Relaxed structures: Co(0001) on LiCl(001) (rock salt structure)

The metal film is strained to fit the substrate, and the learned potential PET-MAD placed it. DFT then relaxed the substrate's upper half and the film's two nearest planes, with the rest of the film rigid.

The substrate's slab alone (20 Cl and 20 Li atoms), relaxed in r2SCAN+rVV10:
40
Lattice="3.592 3.592 0 -7.184 10.776 0 0 0 27.2473" pbc="T T F"
Cl -1.797 5.385 5.5
Cl 1.795 5.385 5.5
Cl -5.389 8.977 5.5
Cl -1.797 8.977 5.5
Cl -5.389 12.569 5.5
Li -0.002 3.589 5.667
Li 3.59 3.589 5.667
Li -3.594 7.181 5.667
Li -0.002 7.181 5.667
Li -3.594 10.773 5.667
Cl 0 0 8.105
Li 1.796 1.796 8.105
Cl 0 3.592 8.105
Li -1.796 5.388 8.105
Li 1.796 5.388 8.105
Cl -3.592 7.184 8.105
Cl 0 7.184 8.105
Li -5.388 8.98 8.105
Li -1.796 8.98 8.105
Cl -3.592 10.776 8.105
Cl 1.79 1.793 10.638
Cl -1.802 5.385 10.638
Cl 1.79 5.385 10.638
Cl -5.394 8.977 10.638
Cl -1.802 8.977 10.638
Li -0.006 3.588 10.696
Li 3.586 3.588 10.696
Li -3.598 7.18 10.696
Li -0.006 7.18 10.696
Li -3.598 10.772 10.696
Li 1.793 1.793 13.073
Li -1.799 5.385 13.073
Li 1.793 5.385 13.073
Li -5.391 8.977 13.073
Li -1.799 8.977 13.073
Cl -0.007 3.588 13.239
Cl 3.585 3.588 13.239
Cl -3.599 7.18 13.239
Cl -0.007 7.18 13.239
Cl -3.599 10.772 13.239

The strained film alone (48 Co atoms), relaxed in r2SCAN+rVV10:
48
Lattice="3.592 3.592 0 -7.184 10.776 0 0 0 27.2473" pbc="T T F"
Co -0.24 2.182 15.571
Co 1.556 3.978 15.571
Co -0.838 4.576 15.571
Co -3.233 5.175 15.571
Co 0.958 6.372 15.571
Co -1.437 6.971 15.571
Co -3.832 7.57 15.571
Co -2.036 9.366 15.571
Co -4.43 9.964 15.571
Co -6.825 10.563 15.571
Co -2.634 11.76 15.571
Co -5.029 12.359 15.571
Co 0.785 1.157 17.484
Co 2.581 2.953 17.484
Co 0.187 3.551 17.484
Co -2.208 4.15 17.484
Co 1.983 5.347 17.484
Co -0.412 5.946 17.484
Co -2.807 6.544 17.484
Co -1.011 8.34 17.484
Co -3.405 8.939 17.484
Co -5.8 9.538 17.484
Co -1.609 10.735 17.484
Co -4.004 11.334 17.484
Co -0.243 2.181 19.515
Co 1.552 3.977 19.515
Co -0.842 4.575 19.515
Co -3.237 5.174 19.515
Co 0.954 6.371 19.515
Co -1.441 6.97 19.515
Co -3.835 7.569 19.515
Co -2.039 9.365 19.515
Co -4.434 9.963 19.515
Co -6.829 10.562 19.515
Co -2.638 11.759 19.515
Co -5.033 12.358 19.515
Co 0.754 1.183 21.519
Co 2.55 2.979 21.519
Co 0.156 3.578 21.519
Co -2.239 4.176 21.519
Co 1.952 5.374 21.519
Co -0.443 5.972 21.519
Co -2.838 6.571 21.519
Co -1.042 8.367 21.519
Co -3.436 8.965 21.519
Co -5.831 9.564 21.519
Co -1.64 10.762 21.519
Co -4.035 11.36 21.519
